Relaxed structures from a DFT study of a Si dangling bond (backed by two C and one N) near the interface of nitrided SiO2 on 4H-SiC(11-20)

They can include metastable forms and reference structures, such as a clean host or a free molecule. Learned potentials proposed many of the starting structures, and made any amorphous part.

A reaction's end (C68FH5N12O61Si107), relaxed in r2SCAN:
254
Lattice="10.6618 0 0 0 10.0772 0 0.2082 1.0451 27.3764" pbc="T T T"
Si 2.631 0.174 0.593
C 2.721 2.135 0.565
Si 0.945 2.886 0.632
Si 8.012 0.406 0.719
Si 9.947 5.39 0.683
Si 6.192 7.822 0.707
C 6.299 9.696 0.696
Si 6.267 2.86 0.781
N 0.873 4.648 0.849
Si 4.586 5.294 0.777
Si 0.931 7.846 0.766
N 1.001 9.609 0.844
N 7.851 2.157 0.903
N 6.21 4.612 0.895
N 4.619 7.045 0.904
N 10.006 7.141 0.894
C 0.037 2.133 2.127
C 8.931 4.673 2.123
C 7.2 7.178 2.147
C 3.614 9.664 2.123
C 8.957 9.706 2.15
Si 0.07 0.244 2.163
Si 5.371 0.269 2.193
C 5.344 2.152 2.241
Si 3.579 2.75 2.201
Si 8.908 2.782 2.17
C 3.579 4.647 2.217
Si 1.816 5.278 2.199
Si 7.162 5.291 2.194
C 1.87 7.159 2.215
Si 3.64 7.759 2.204
Si 8.975 7.805 2.174
Si 2.714 0.224 3.705
Si 8.064 0.253 3.726
C 2.688 2.123 3.723
C 8.058 2.156 3.742
Si 0.913 2.757 3.715
C 0.93 4.65 3.742
Si 9.817 5.288 3.721
C 9.825 7.189 3.743
Si 0.952 7.799 3.748
Si 6.293 7.804 3.726
C 0.933 9.692 3.733
C 6.281 9.696 3.721
Si 6.266 2.772 3.757
C 6.28 4.666 3.754
Si 4.489 5.28 3.758
C 4.512 7.181 3.761
Si 0.054 0.244 5.274
Si 5.388 0.244 5.264
C 0.043 2.138 5.266
C 5.375 2.139 5.281
Si 3.594 2.756 5.269
Si 8.932 2.766 5.279
C 3.598 4.645 5.285
C 8.933 4.656 5.266
Si 1.821 5.278 5.278
Si 7.158 5.288 5.283
C 1.836 7.175 5.281
C 7.169 7.183 5.269
Si 3.614 7.802 5.284
Si 8.944 7.805 5.277
C 3.608 9.69 5.258
C 8.939 9.693 5.269
C 2.709 2.137 6.812
C 8.04 2.142 6.815
Si 0.933 2.761 6.806
Si 6.263 2.766 6.814
C 0.935 4.65 6.816
C 6.267 4.654 6.818
Si 4.49 5.281 6.819
Si 9.824 5.285 6.808
C 4.497 7.178 6.822
C 9.83 7.179 6.811
Si 0.944 7.801 6.813
Si 6.273 7.804 6.805
C 0.941 9.69 6.818
C 6.27 9.692 6.804
Si 2.715 10.321 6.806
Si 8.048 10.324 6.807
C 5.372 2.141 8.344
C 10.705 2.136 8.345
C 8.932 4.651 8.347
Si 7.157 5.286 8.35
C 1.833 7.176 8.344
C 7.164 7.179 8.338
Si 8.94 7.801 8.343
C 8.937 9.69 8.347
Si 5.38 10.324 8.34
Si 3.597 2.763 8.355
Si 8.929 2.762 8.351
C 3.599 4.652 8.354
Si 1.823 5.282 8.351
Si 3.608 7.802 8.357
C 3.603 9.692 8.351
Si 10.713 10.32 8.36
C 2.704 2.138 9.901
C 8.033 2.138 9.888
Si 0.925 2.757 9.885
Si 6.256 2.766 9.878
C 0.931 4.646 9.887
C 6.265 4.655 9.885
Si 4.49 5.284 9.888
Si 9.817 5.279 9.887
C 4.503 7.181 9.897
C 9.833 7.174 9.873
Si 0.949 7.796 9.879
Si 6.279 7.804 9.874
C 0.94 9.686 9.912
C 6.27 9.692 9.87
Si 2.716 10.319 9.899
Si 8.048 10.321 9.884
C 5.37 2.15 11.409
C 10.696 2.131 11.417
Si 3.583 2.768 11.444
Si 8.911 2.751 11.43
C 8.917 4.644 11.432
C 3.61 4.66 11.426
Si 1.825 5.27 11.42
Si 7.142 5.289 11.422
C 1.843 7.176 11.402
C 7.17 7.186 11.402
Si 3.624 7.801 11.442
Si 8.958 7.8 11.406
C 3.603 9.698 11.447
C 8.933 9.693 11.425
Si 5.39 10.326 11.403
Si 10.709 10.31 11.461
Si 9.835 5.288 12.947
C 9.881 7.171 12.93
C 6.285 9.697 12.943
C 2.655 2.145 13.03
C 8.009 2.131 12.997
Si 0.882 2.724 12.979
Si 6.237 2.773 12.964
C 0.921 4.627 12.972
C 6.255 4.662 12.997
Si 4.472 5.293 12.989
C 4.547 7.176 13.012
Si 0.989 7.787 12.957
Si 6.312 7.8 12.963
Si 2.698 10.336 12.998
Si 8.063 10.299 12.991
C 0.943 9.674 13.068
N 5.215 2.141 14.248
N 2.01 7.114 14.221
N 10.534 1.986 14.27
N 3.482 4.63 14.304
N 7.314 7.137 14.258
N 8.998 9.57 14.329
Si 1.87 5.383 14.41
Si 7.232 5.381 14.441
Si 8.931 7.807 14.412
Si 5.34 10.453 14.369
Si 8.969 2.789 14.461
Si 3.634 2.878 14.46
C 8.982 4.67 14.537
Si 3.583 7.823 14.482
C 3.641 9.689 14.475
Si 10.578 10.312 14.546
H 3.136 10.045 15.383
O 6.318 10.073 15.585
F 8.191 2.166 15.72
O 0.92 5.202 15.735
O 9.662 7.11 15.696
O 6.452 4.911 15.773
O 4.15 7.319 15.923
O 3.114 2.528 15.987
Si 9.965 5.487 15.951
O 0.413 9.981 16.103
H 0.279 2.587 16.165
O 10.334 3.152 16.66
H 9.684 2.563 17.055
O 4.181 4.663 17.121
Si 5.766 5.025 17.209
Si 6.402 9.976 17.165
Si 3.359 3.307 17.414
Si 4.654 7.562 17.44
O 9.445 5.325 17.485
O 5.145 9.086 17.644
O 7.781 9.286 17.585
O 5.876 6.542 17.735
Si 0.555 9.912 17.745
O 6.444 1.362 17.794
O 1.948 3.571 18.113
O 6.445 3.965 18.216
O 1.974 9.294 18.203
O 0.49 1.337 18.31
O 4.254 2.467 18.479
O 3.493 7.272 18.528
O 10.081 9.087 18.565
Si 5.86 2.538 18.699
Si 0.968 2.685 19.046
Si 9.869 5.069 19.018
Si 8.53 9.243 19.011
O 10.307 3.551 19.39
O 0.464 6.038 19.371
Si 2.772 8.46 19.351
O 7.896 8 19.82
O 8.278 10.566 19.931
O 8.646 5.478 20.01
O 3.929 9.341 20.054
O 6.331 2.328 20.214
O 1.837 2.271 20.337
O 1.815 7.905 20.534
Si 0.68 6.793 20.788
Si 8.454 6.874 20.825
Si 7.222 1.193 20.951
O 9.924 7.429 21.267
O 6.151 10.143 21.441
Si 4.561 9.789 21.468
O 3.763 1.056 21.848
Si 2.374 1.865 21.782
O 1.053 5.719 21.947
O 8.067 1.954 22.111
O 7.483 6.658 22.087
O 1.194 0.992 22.482
O 4.304 8.588 22.522
O 9.708 4.09 22.646
O 2.675 3.181 22.675
O 7.021 4.226 22.928
Si 8.336 3.271 23.027
Si 0.183 5.142 23.188
Si 6.837 5.795 23.31
O 5.296 6.304 23.551
Si 4.934 7.883 23.83
O 10.147 6.343 23.982
O 6.385 8.536 24.052
Si 1.023 10.848 24.074
Si 2.312 3.394 24.231
O 1.196 4.542 24.287
O 10.132 10.718 24.428
O 1.907 9.587 24.521
O 8.579 2.786 24.562
O 7.661 5.974 24.704
O 1.641 2.056 24.846
O 8.877 8.252 25.047
O 7.558 10.523 25.01
O 3.607 3.745 25.106
Si 9.075 6.65 25.128
O 4.003 8.221 25.125
Si 8.893 1.333 25.186
Si 7.424 8.935 25.193
Si 2.85 9.172 25.766
Si 4.046 3.999 26.631
O 9.526 6.119 26.588
O 6.898 8.402 26.618
O 3.394 10.491 26.611
O 9.169 1.32 26.773
O 5.598 3.479 26.831
H 0.41 3.619 26.775
O 4.112 5.628 26.846
O 1.887 8.368 26.791
H 5.968 11.086 27.181

A reaction's end (C68FH5N12O61Si107), relaxed in r2SCAN:
254
Lattice="10.6618 0 0 0 10.0772 0 0.2082 1.0451 27.3764" pbc="T T T"
Si 2.631 0.178 0.593
C 2.722 2.138 0.558
Si 0.946 2.887 0.629
Si 8.013 0.404 0.724
Si 9.948 5.394 0.671
Si 6.196 7.822 0.705
C 6.3 9.694 0.697
Si 6.267 2.858 0.775
N 0.873 4.65 0.844
Si 4.588 5.293 0.772
Si 0.929 7.851 0.765
N 1.002 9.613 0.847
N 7.852 2.155 0.902
N 6.212 4.611 0.891
N 4.623 7.044 0.903
N 10.005 7.144 0.895
C 0.04 2.134 2.127
C 8.934 4.673 2.115
C 7.203 7.177 2.147
C 3.616 9.665 2.122
Si 0.073 0.245 2.166
Si 5.374 0.269 2.194
C 5.347 2.152 2.239
Si 3.582 2.751 2.197
Si 8.911 2.783 2.168
C 3.582 4.648 2.214
Si 1.818 5.279 2.194
Si 7.164 5.29 2.19
C 1.873 7.16 2.211
Si 3.644 7.759 2.201
Si 8.977 7.805 2.176
C 8.961 9.706 2.153
Si 2.719 0.224 3.705
Si 8.069 0.253 3.728
C 2.694 2.123 3.722
C 8.064 2.156 3.743
Si 0.919 2.757 3.715
C 0.935 4.65 3.74
Si 9.822 5.288 3.717
C 9.83 7.188 3.743
Si 0.957 7.799 3.747
Si 6.298 7.803 3.726
C 0.938 9.692 3.734
C 6.286 9.696 3.722
Si 6.271 2.772 3.756
C 6.285 4.666 3.752
Si 4.494 5.279 3.755
C 4.517 7.18 3.76
Si 0.062 0.243 5.276
Si 5.395 0.243 5.265
C 0.052 2.137 5.269
C 5.383 2.138 5.282
Si 3.601 2.755 5.269
Si 8.94 2.765 5.28
C 3.606 4.645 5.284
C 8.941 4.655 5.265
Si 1.828 5.277 5.277
Si 7.166 5.287 5.283
C 1.843 7.174 5.28
C 7.176 7.181 5.269
Si 3.621 7.801 5.284
Si 8.951 7.804 5.278
C 3.615 9.69 5.258
C 8.947 9.693 5.271
C 2.72 2.136 6.815
C 8.051 2.14 6.819
Si 0.944 2.76 6.809
Si 6.273 2.764 6.816
C 0.945 4.648 6.816
C 6.277 4.653 6.82
Si 4.499 5.28 6.819
Si 9.833 5.283 6.808
C 4.507 7.176 6.822
C 9.839 7.177 6.813
Si 0.954 7.8 6.813
Si 6.283 7.802 6.806
C 0.95 9.688 6.819
C 6.28 9.69 6.804
Si 2.725 10.319 6.808
Si 8.058 10.322 6.81
C 5.385 2.139 8.348
C 8.944 4.648 8.349
C 1.844 7.174 8.345
C 7.176 7.176 8.339
Si 8.951 7.799 8.347
C 8.949 9.688 8.349
Si 5.392 10.321 8.341
C 10.719 2.135 8.351
Si 3.61 2.761 8.359
Si 8.942 2.76 8.355
C 3.612 4.649 8.355
Si 1.835 5.279 8.35
Si 7.169 5.283 8.353
Si 3.62 7.8 8.358
C 3.615 9.69 8.351
Si 0.063 10.318 8.363
C 2.72 2.136 9.909
C 8.049 2.135 9.896
Si 0.941 2.754 9.893
Si 6.271 2.763 9.883
C 0.946 4.643 9.887
C 6.28 4.651 9.892
Si 4.505 5.281 9.89
Si 9.831 5.276 9.888
C 4.516 7.178 9.897
C 9.846 7.171 9.879
Si 0.963 7.795 9.882
Si 6.293 7.8 9.876
C 0.954 9.684 9.913
C 6.284 9.689 9.869
Si 2.73 10.316 9.901
Si 8.062 10.317 9.888
C 5.39 2.147 11.416
C 10.716 2.128 11.431
Si 8.932 2.745 11.437
C 8.933 4.639 11.435
C 3.628 4.657 11.428
Si 1.843 5.269 11.417
Si 7.158 5.283 11.432
C 1.857 7.175 11.404
C 7.185 7.179 11.406
Si 3.639 7.799 11.443
Si 8.972 7.797 11.415
C 3.618 9.696 11.448
C 8.949 9.689 11.429
Si 5.406 10.322 11.401
Si 3.602 2.764 11.454
Si 10.727 10.307 11.466
Si 9.859 5.285 12.942
C 9.896 7.169 12.948
C 6.304 9.688 12.932
C 2.682 2.143 13.046
C 8.03 2.122 13.014
Si 0.911 2.723 12.996
Si 6.256 2.763 12.975
C 0.943 4.624 12.963
C 6.274 4.654 13.017
Si 4.49 5.286 12.993
C 4.561 7.17 13.012
Si 1.003 7.788 12.962
Si 6.327 7.794 12.966
Si 2.714 10.335 12.999
Si 8.08 10.289 12.997
C 0.957 9.678 13.07
N 2.017 7.101 14.224
N 10.576 2.013 14.309
N 5.245 2.121 14.255
N 3.504 4.618 14.305
N 7.335 7.131 14.261
N 9.02 9.572 14.337
Si 9.019 2.786 14.444
Si 1.896 5.366 14.399
Si 8.944 7.811 14.429
Si 5.361 10.431 14.363
Si 3.667 2.865 14.49
C 9.012 4.66 14.532
Si 7.249 5.376 14.465
Si 3.59 7.819 14.477
C 3.654 9.682 14.47
Si 10.603 10.329 14.557
H 3.154 10.041 15.38
O 6.344 9.981 15.553
O 0.932 5.147 15.716
O 9.643 7.095 15.743
F 8.355 2.23 15.79
O 6.515 4.937 15.834
Si 9.996 5.488 15.911
O 4.145 7.312 15.914
O 3.196 2.532 16.031
O 0.445 9.929 16.079
O 4.181 4.726 17.08
Si 6.293 10.053 17.144
Si 5.759 5.08 17.243
Si 3.382 3.371 17.436
O 9.578 5.022 17.412
Si 4.606 7.595 17.436
O 6.073 1.495 17.536
H 8.539 2.562 17.535
O 5.058 9.129 17.619
O 7.672 9.497 17.702
Si 0.53 10 17.717
O 5.846 6.606 17.752
O 0.483 1.481 18.128
O 1.928 3.649 18.064
O 6.389 4.059 18.31
O 1.934 9.41 18.266
O 8.35 2.211 18.409
O 3.417 7.323 18.499
O 10.039 9.204 18.539
O 4.212 2.656 18.628
Si 5.853 2.578 18.699
H 9.046 2.541 18.985
Si 1.048 2.692 19.015
Si 9.922 5.044 18.994
Si 8.501 9.29 19.054
O 0.443 6.109 19.298
Si 2.735 8.514 19.357
O 10.431 3.577 19.487
O 7.896 7.927 19.692
O 8.661 5.442 19.934
O 3.92 9.34 20.083
O 6.286 2.166 20.183
O 8.315 10.414 20.203
O 1.891 2.162 20.274
O 1.775 7.94 20.533
Si 0.645 6.82 20.749
Si 8.424 6.841 20.749
Si 7.184 1.131 21.04
O 9.875 7.42 21.228
Si 4.526 9.758 21.517
O 6.111 10.1 21.56
Si 2.366 1.845 21.768
O 3.733 1.021 21.921
O 1.005 5.71 21.88
O 7.442 6.622 22.008
O 8.002 1.973 22.161
O 1.155 1.01 22.465
O 4.248 8.54 22.545
O 2.654 3.188 22.629
O 9.662 4.114 22.659
O 6.981 4.228 22.95
Si 8.3 3.287 23.061
Si 10.826 5.16 23.157
Si 6.827 5.807 23.285
O 5.291 6.3 23.566
Si 4.915 7.872 23.85
O 10.173 6.381 23.961
O 6.366 8.535 24.058
Si 1.009 10.864 24.061
Si 2.309 3.409 24.194
O 1.197 4.562 24.238
O 10.121 10.737 24.427
O 1.9 9.607 24.512
O 8.566 2.805 24.593
O 7.686 6.001 24.656
O 1.636 2.076 24.818
O 8.876 8.276 25.033
O 7.545 10.533 25.007
O 3.596 3.757 25.087
Si 9.092 6.677 25.103
O 3.99 8.22 25.145
Si 8.881 1.341 25.192
Si 7.416 8.943 25.187
Si 2.835 9.184 25.76
Si 4.043 4.001 26.616
O 9.534 6.139 26.567
O 6.904 8.404 26.617
O 3.386 10.498 26.607
O 9.166 1.309 26.778
O 5.595 3.48 26.824
H 0.41 3.621 26.773
O 4.112 5.629 26.84
O 1.87 8.379 26.782
H 5.971 11.086 27.182

A reaction's end (C68FH5N12O61Si107), relaxed in r2SCAN:
254
Lattice="10.6618 0 0 0 10.0772 0 0.2082 1.0451 27.3764" pbc="T T T"
Si 2.634 0.176 0.592
C 2.725 2.138 0.558
Si 0.95 2.889 0.63
Si 8.015 0.406 0.718
Si 9.95 5.392 0.676
Si 6.198 7.822 0.708
C 6.302 9.695 0.697
Si 6.269 2.861 0.776
N 0.877 4.651 0.849
Si 4.589 5.294 0.774
Si 0.932 7.85 0.766
N 1.004 9.613 0.847
N 7.855 2.157 0.903
N 6.213 4.613 0.894
N 4.624 7.045 0.905
N 10.007 7.143 0.896
C 0.042 2.136 2.127
C 8.935 4.675 2.12
C 3.618 9.667 2.123
Si 0.075 0.247 2.166
Si 5.375 0.271 2.194
C 5.349 2.154 2.24
Si 3.583 2.752 2.197
Si 8.912 2.785 2.169
C 3.583 4.65 2.216
Si 1.82 5.281 2.197
Si 7.165 5.292 2.193
C 1.873 7.162 2.215
C 7.204 7.179 2.151
Si 3.645 7.761 2.203
Si 8.979 7.807 2.176
C 8.962 9.708 2.151
Si 2.719 0.227 3.705
Si 8.069 0.257 3.728
C 2.695 2.127 3.722
C 8.065 2.159 3.745
Si 0.919 2.761 3.716
C 0.935 4.654 3.744
Si 9.822 5.291 3.721
C 9.83 7.193 3.746
Si 0.957 7.803 3.749
Si 6.298 7.807 3.729
C 0.938 9.696 3.736
C 6.286 9.699 3.724
Si 6.272 2.776 3.757
C 6.285 4.669 3.756
Si 4.495 5.283 3.757
C 4.517 7.184 3.762
Si 0.061 0.249 5.278
Si 5.395 0.248 5.267
C 0.051 2.143 5.271
C 5.382 2.144 5.284
Si 3.601 2.76 5.269
Si 8.94 2.771 5.283
C 3.605 4.65 5.286
C 8.94 4.66 5.27
Si 1.827 5.282 5.279
Si 7.165 5.292 5.286
C 1.842 7.18 5.284
C 7.176 7.187 5.273
Si 3.62 7.806 5.286
Si 8.95 7.809 5.281
C 3.615 9.695 5.26
C 8.946 9.698 5.274
C 2.718 2.143 6.815
C 8.05 2.147 6.824
Si 0.942 2.766 6.811
Si 6.272 2.771 6.818
C 0.943 4.655 6.819
C 6.276 4.66 6.824
Si 4.498 5.287 6.82
Si 9.831 5.29 6.812
C 4.505 7.183 6.825
C 9.837 7.184 6.819
Si 0.952 7.806 6.817
Si 6.281 7.809 6.81
C 0.948 9.695 6.823
C 6.279 9.697 6.809
Si 2.724 10.326 6.809
Si 8.056 10.329 6.814
C 7.173 7.185 8.345
Si 5.39 10.33 8.344
C 5.383 2.147 8.351
C 10.716 2.143 8.353
Si 3.607 2.769 8.357
Si 8.939 2.768 8.361
C 3.609 4.658 8.357
C 8.941 4.657 8.355
Si 1.832 5.288 8.354
Si 7.167 5.292 8.357
C 1.841 7.183 8.35
Si 3.617 7.809 8.36
Si 8.949 7.807 8.352
C 3.612 9.698 8.354
C 8.946 9.696 8.355
Si 10.722 10.327 8.367
C 2.716 2.145 9.904
C 8.046 2.145 9.904
Si 0.936 2.764 9.895
Si 6.269 2.774 9.885
C 0.941 4.653 9.891
C 6.277 4.662 9.897
Si 4.502 5.292 9.89
Si 9.827 5.285 9.895
C 4.513 7.188 9.899
C 9.842 7.181 9.887
Si 0.958 7.805 9.886
Si 6.29 7.81 9.882
C 0.95 9.695 9.92
C 6.281 9.698 9.876
Si 2.727 10.326 9.902
Si 8.059 10.327 9.895
C 10.708 2.139 11.433
C 5.387 2.159 11.417
Si 3.597 2.776 11.444
Si 8.926 2.757 11.449
C 3.624 4.668 11.426
C 8.928 4.651 11.445
Si 1.837 5.28 11.421
Si 7.155 5.296 11.438
C 1.851 7.187 11.41
C 7.181 7.192 11.414
Si 3.634 7.81 11.444
Si 8.967 7.808 11.424
C 3.614 9.706 11.449
C 8.944 9.701 11.44
Si 5.403 10.333 11.407
Si 10.72 10.318 11.474
C 6.299 9.702 12.946
C 8.025 2.136 13.037
C 2.671 2.154 13.021
Si 0.901 2.737 12.994
Si 6.253 2.781 12.976
C 0.935 4.637 12.967
C 6.271 4.67 13.023
Si 4.486 5.3 12.989
Si 9.849 5.297 12.957
C 4.557 7.183 13.012
C 9.889 7.18 12.959
Si 0.996 7.8 12.968
Si 6.324 7.806 12.975
Si 2.706 10.348 12.996
Si 8.077 10.302 13.012
C 0.95 9.691 13.083
N 5.23 2.146 14.248
N 2.013 7.115 14.228
N 10.574 2.029 14.313
N 3.497 4.631 14.295
N 7.327 7.145 14.278
Si 3.648 2.878 14.448
Si 1.891 5.379 14.4
Si 8.941 7.82 14.446
N 9.016 9.584 14.352
Si 5.347 10.459 14.364
Si 9.017 2.801 14.474
Si 7.237 5.388 14.484
Si 3.584 7.836 14.471
C 3.647 9.699 14.469
C 9.004 4.675 14.555
Si 10.597 10.349 14.576
H 3.142 10.056 15.377
O 6.331 10.081 15.574
O 0.939 5.156 15.719
F 8.399 2.246 15.849
O 6.474 4.95 15.844
O 9.647 7.105 15.756
Si 10.005 5.497 15.94
O 4.148 7.341 15.908
O 3.14 2.505 15.961
O 0.42 9.989 16.119
O 4.103 4.697 17.065
Si 5.675 5.084 17.233
Si 6.347 10.032 17.161
Si 3.337 3.309 17.374
O 9.61 5.016 17.428
Si 4.579 7.632 17.437
H 8.323 2.894 17.615
O 5.073 9.157 17.627
O 7.712 9.334 17.604
O 6.349 1.443 17.721
O 5.776 6.599 17.77
Si 0.492 10.019 17.76
O 1.9 3.537 18.036
O 0.316 1.473 18.268
O 6.271 4.062 18.312
O 1.923 9.498 18.297
O 4.199 2.5 18.478
O 3.362 7.377 18.466
O 8.48 2.914 18.565
O 10.034 9.146 18.554
H 9.076 2.173 18.718
Si 5.807 2.572 18.724
Si 9.874 4.946 19.036
Si 8.479 9.227 19.013
Si 1.055 2.663 19.093
O 0.351 6.112 19.291
Si 2.7 8.548 19.365
O 10.597 3.638 19.688
O 7.86 7.94 19.759
O 8.613 5.419 19.957
O 8.227 10.523 19.965
O 3.905 9.337 20.096
O 6.201 2.239 20.239
O 1.996 2.068 20.257
O 1.728 7.947 20.51
Si 0.608 6.808 20.727
Si 8.406 6.814 20.776
Si 7.165 1.163 20.971
O 9.849 7.404 21.256
Si 4.561 9.726 21.518
O 6.148 10.079 21.494
Si 2.414 1.799 21.78
O 1.011 5.721 21.869
O 3.779 0.976 21.983
O 7.423 6.601 22.035
O 8.037 1.951 22.093
O 1.179 0.987 22.462
O 4.299 8.492 22.528
O 2.685 3.159 22.621
O 9.672 4.104 22.64
O 6.989 4.19 22.94
Si 8.319 3.258 23.02
Si 0.175 5.149 23.136
Si 6.828 5.764 23.303
O 5.294 6.258 23.601
Si 4.931 7.837 23.858
O 10.18 6.352 23.967
O 6.379 8.503 24.064
Si 1.025 10.846 24.058
Si 2.324 3.393 24.181
O 1.213 4.544 24.21
O 10.14 10.705 24.431
O 8.581 2.765 24.549
O 1.92 9.593 24.51
O 7.695 5.955 24.669
O 1.647 2.064 24.81
O 8.882 8.242 25.039
O 7.56 10.504 25
O 3.602 3.75 25.087
Si 9.098 6.643 25.107
O 4.001 8.209 25.143
Si 8.893 1.316 25.18
Si 7.428 8.917 25.191
Si 2.849 9.174 25.763
Si 4.045 4 26.614
O 9.54 6.12 26.577
O 6.912 8.395 26.625
O 3.393 10.492 26.61
O 9.164 1.313 26.769
O 5.598 3.481 26.825
H 0.415 3.623 26.771
O 4.114 5.628 26.842
O 1.878 8.376 26.786
H 5.971 11.085 27.181
